Relaxed structures from a DFT study of the aqueous equilibrium [Fe(H2O)6]²⁺ + C4H4O6²⁻ ⇌ [Fe(C4H4O6)(H2O)3] + 3 H2O; ligand, in any protonation state: L-tartrate

They can include metastable forms and fragments. Learned potentials proposed many of the starting structures.

A dissolved species (4 C, 1 Fe, 14 H and 11 O atoms, quintet), relaxed in B3LYP-D4 in a continuum of water:
30
pbc="F F F"
Fe -0.578 -1.376 0.662
O -0.74 0.685 0.152
C -0.861 1.115 -1.033
O -1.465 0.527 -1.964
C -0.217 2.472 -1.346
O -0.163 2.68 -2.745
C 1.187 2.649 -0.711
O 1.092 3.321 0.531
C 1.933 1.314 -0.534
O 1.995 0.547 -1.53
O 2.41 1.08 0.612
H -0.86 3.239 -0.875
H 1.769 3.261 -1.423
O -2.121 -1.107 2.174
O 0.871 -1.8 -0.896
O 1.016 -0.789 1.964
O -0.5 -3.456 1.259
O -2.1 -1.796 -0.813
H -0.727 1.989 -3.14
H 1.588 2.76 1.16
H -1.989 -1.537 3.034
H -2.356 -0.187 2.376
H 1.384 -0.991 -1.168
H 1.534 -2.466 -0.66
H 1.612 -0.133 1.51
H 1.591 -1.513 2.259
H 0.121 -4.036 0.789
H -0.386 -3.659 2.201
H -2.033 -0.97 -1.369
H -3.01 -1.825 -0.477

A dissolved species (4 C, 1 Fe, 12 H and 10 O atoms, quintet), relaxed in B3LYP-D4 in a continuum of water:
27
pbc="F F F"
Fe -0.984 0.714 0.79
O 0.514 -0.715 1.182
C 1.683 -0.564 0.693
O 2.492 0.327 1.032
C 2.074 -1.503 -0.452
O 3.476 -1.661 -0.541
C 1.506 -0.993 -1.819
O 1.66 -1.992 -2.806
C 0.044 -0.555 -1.683
O -0.847 -1.38 -1.992
O -0.164 0.603 -1.198
H 1.635 -2.494 -0.262
H 2.109 -0.123 -2.119
O -1.846 0.687 2.77
O 0.5 2.17 1.461
O -2.426 -0.787 0.151
O -2.304 2.331 0.264
H 3.877 -0.805 -0.308
H 0.847 -2.529 -2.795
H -2.379 -0.088 3.01
H -2.359 1.457 3.064
H 0.592 2.937 0.873
H 1.367 1.697 1.423
H -3.33 -0.467 0.011
H -2.1 -1.09 -0.733
H -3.186 2.352 0.671
H -2.452 2.469 -0.686

A dissolved species (4 C, 1 Fe, 10 H and 9 O atoms, quintet), relaxed in B3LYP-D4 in a continuum of water:
24
pbc="F F F"
Fe -0.043 1.155 0.163
O -1.957 0.858 -0.578
C -2.299 -0.374 -0.688
O -3.261 -0.8 -1.337
C -1.364 -1.369 0.034
O -0.884 -0.668 1.189
C -0.194 -1.731 -0.902
O 0.348 -0.491 -1.371
C 0.864 -2.591 -0.166
O 0.557 -3.782 0.051
O 1.943 -2.02 0.17
H -1.913 -2.276 0.319
H -0.588 -2.315 -1.748
O -0.529 2.571 1.679
O 1.814 0.53 0.949
O 0.599 2.748 -1.074
H -0.347 -1.245 1.756
H 1.287 -0.613 -1.591
H -0.664 2.254 2.586
H -0.007 3.386 1.757
H 2.596 1.033 0.67
H 1.964 -0.419 0.66
H 0.908 3.583 -0.686
H 1.169 2.578 -1.841

A dissolved species (4 C, 1 Fe, 14 H and 11 O atoms, quintet), relaxed in B3LYP-D4 in a continuum of water:
30
pbc="F F F"
Fe 0.038 -1.526 0.523
O -0.91 0.267 0.073
C -1.041 0.738 -1.101
O -1.205 0.063 -2.142
C -0.996 2.266 -1.233
O -0.847 2.636 -2.59
C 0.098 2.933 -0.359
O -0.445 3.371 0.872
C 1.308 2.014 -0.103
O 1.828 1.447 -1.099
O 1.676 1.886 1.098
H -1.962 2.639 -0.843
H 0.462 3.801 -0.938
O -1.67 -1.904 1.89
O 1.741 -1.207 -0.773
O 1.232 -0.602 2.068
O 0.787 -3.45 1.132
O -0.964 -2.452 -1.191
H -1.002 1.825 -3.11
H 0.151 3.003 1.555
H -1.448 -2.46 2.654
H -2.051 -1.095 2.269
H 1.643 -1.599 -1.655
H 1.883 -0.232 -0.926
H 0.818 -0.529 2.942
H 1.465 0.323 1.795
H 0.685 -4.17 0.488
H 1.716 -3.485 1.415
H -1.174 -1.633 -1.714
H -1.817 -2.869 -0.994

A dissolved species (4 C, 1 Fe, 10 H and 9 O atoms, quintet), relaxed in B3LYP-D4 in a continuum of water:
24
pbc="F F F"
Fe 0.496 1.008 -0.115
O 0.983 -0.216 1.551
C 0.663 -1.447 1.436
O 0.721 -2.294 2.344
C 0.12 -1.885 0.061
O 0.695 -1.017 -0.919
C -1.427 -1.823 -0.01
O -1.982 -2.919 0.678
C -2.046 -0.501 0.493
O -1.514 0.596 0.113
O -3.057 -0.589 1.21
H 0.423 -2.924 -0.131
H -1.682 -1.88 -1.087
O 0.188 2.105 -1.961
O 2.62 1.344 -0.391
O 0.317 2.898 0.931
H 2.871 1.71 -1.255
H 0.874 3.633 0.628
H -0.239 1.626 -2.69
H -2.729 -2.555 1.192
H 3.18 0.56 -0.268
H -0.286 2.95 -1.896
H 0.428 2.868 1.895
H 0.382 -1.25 -1.809

A dissolved species (4 C, 1 Fe, 10 H and 9 O atoms, quintet), relaxed in B3LYP-D4 in a continuum of water:
24
pbc="F F F"
Fe -0.093 0.483 -1.017
O 1.816 -0.048 -0.258
C 1.809 -0.886 0.706
O 2.799 -1.213 1.382
C 0.44 -1.491 1.074
O -0.359 -1.494 -0.112
C -0.274 -0.696 2.196
O 0.317 -0.987 3.44
C -0.333 0.831 1.971
O -0.66 1.256 0.811
O -0.094 1.555 2.952
H 0.586 -2.519 1.434
H -1.328 -1.038 2.185
O 0.432 2.442 -1.787
O -2.052 0.762 -1.899
O 0.499 -0.436 -2.89
H -1.243 -1.851 0.074
H 0.395 -0.128 3.9
H 1.35 2.722 -1.64
H 0.257 2.613 -2.726
H -2.81 0.385 -1.422
H -2.309 1.673 -2.114
H 1.082 -1.208 -2.797
H -0.228 -0.726 -3.465

A dissolved species with 12 outer waters (4 C, 1 Fe, 38 H and 23 O atoms, quintet), relaxed in B3LYP-D4 in a continuum of water:
66
pbc="F F F"
Fe -0.674 -0.675 0.46
O -1.276 1.261 -0.262
C -1.305 1.571 -1.491
O -1.576 0.787 -2.432
C -0.991 3.03 -1.842
O -0.745 3.165 -3.227
C 0.174 3.634 -1.016
O -0.332 4.344 0.102
C 1.202 2.594 -0.534
O 1.697 1.815 -1.395
O 1.466 2.59 0.695
H -1.888 3.611 -1.558
H 0.7 4.331 -1.691
O -2.273 -0.449 1.911
O 0.975 -0.724 -0.839
O 0.797 0.158 1.814
O -0.154 -2.685 1.154
O -2.003 -1.536 -1.094
H -1.029 2.328 -3.639
H 0.163 3.992 0.871
H -2.088 -1.031 2.687
H -2.277 0.493 2.221
H 1.12 -1.378 -1.557
H 1.332 0.152 -1.119
H 0.717 0.078 2.799
H 1.098 1.061 1.57
H -0.306 -3.323 0.419
H 0.823 -2.682 1.327
H -1.974 -0.797 -1.752
H -2.923 -1.549 -0.727
O 2.465 -2.131 1.581
H 2.902 -2.321 0.715
H 2.123 -1.214 1.519
O 1.997 1.48 -4.067
H 1.619 2.213 -4.575
H 1.83 1.718 -3.121
O 1.36 -2.669 -2.741
H 0.631 -3.22 -2.377
H 0.941 -2.034 -3.375
O -0.05 7.076 -0.225
H -0.549 7.504 0.487
H -0.167 6.111 -0.064
O -2.103 2.249 2.159
H -1.375 2.567 2.714
H -1.719 2.171 1.257
O -0.682 -3.889 -1.285
H -1.198 -4.68 -1.5
H -1.301 -3.123 -1.363
O 0.613 -0.486 4.429
H -0.091 -1.157 4.293
H 1.444 -1.014 4.474
O -4.329 -1.313 0.282
H -4.738 -2.125 0.619
H -3.743 -0.996 1.007
O 0.213 -0.638 -4.202
H -0.459 -0.268 -3.596
H 0.893 0.077 -4.233
O 3.538 -2.698 -0.91
H 3.982 -3.556 -0.986
H 2.83 -2.714 -1.59
O 2.97 -1.984 4.288
H 2.899 -2.855 4.708
H 2.91 -2.159 3.321
O -1.339 -2.327 3.621
H -0.943 -2.72 2.81
H -1.82 -3.038 4.07

A dissolved species with 12 outer waters (4 C, 1 Fe, 34 H and 21 O atoms, quintet), relaxed in B3LYP-D4 in a continuum of water:
60
pbc="F F F"
Fe -0.35 0.296 -0.156
O 1.631 -0.161 0.616
C 1.685 -0.864 1.674
O 2.741 -1.221 2.242
C 0.335 -1.238 2.295
O -0.601 -1.371 1.235
C -0.138 -0.163 3.31
O 0.636 -0.242 4.485
C -0.142 1.279 2.764
O -0.633 1.473 1.6
O 0.298 2.17 3.51
H 0.437 -2.186 2.843
H -1.195 -0.401 3.532
O 0.253 2.01 -1.268
O -2.373 0.526 -0.727
O -0.088 -1 -1.838
H -1.513 -1.591 1.587
H 0.839 0.682 4.729
H 1.191 2.125 -1.566
H -0.322 2.305 -2.01
H -3.027 -0.208 -0.699
H -2.839 1.384 -0.851
H 0.836 -1.292 -2.07
H -0.474 -0.6 -2.666
O 2.845 2.374 -2.035
H 2.943 2.353 -2.999
H 3.308 1.563 -1.71
O -3.076 -1.902 2.02
H -3.188 -2.797 2.374
H -3.502 -1.919 1.127
O -3.84 -1.767 -0.585
H -3.159 -2.362 -1.001
H -4.685 -1.964 -1.017
O -3.254 3.08 -1.084
H -4.161 3.414 -1.019
H -2.746 3.469 -0.321
O -1.76 -3.177 -1.566
H -1.107 -2.438 -1.637
H -1.415 -3.749 -0.864
O 5.262 -0.751 1.208
H 4.37 -0.931 1.595
H 5.704 -1.613 1.187
O -1.736 3.884 0.987
H -1.272 3.042 1.23
H -1.029 4.49 0.718
O 2.851 -2.972 4.368
H 3.402 -3.695 4.036
H 2.777 -2.348 3.607
O 3.742 0.026 -0.995
H 4.498 -0.218 -0.418
H 2.973 -0.005 -0.364
O 2.394 -1.84 -2.455
H 3.007 -1.203 -2.007
H 2.584 -1.756 -3.401
O -1.587 2.707 -3.188
H -1.476 3.478 -3.764
H -2.289 2.945 -2.533
O -1.164 0.122 -4.031
H -1.397 1.047 -3.78
H -2.007 -0.301 -4.256
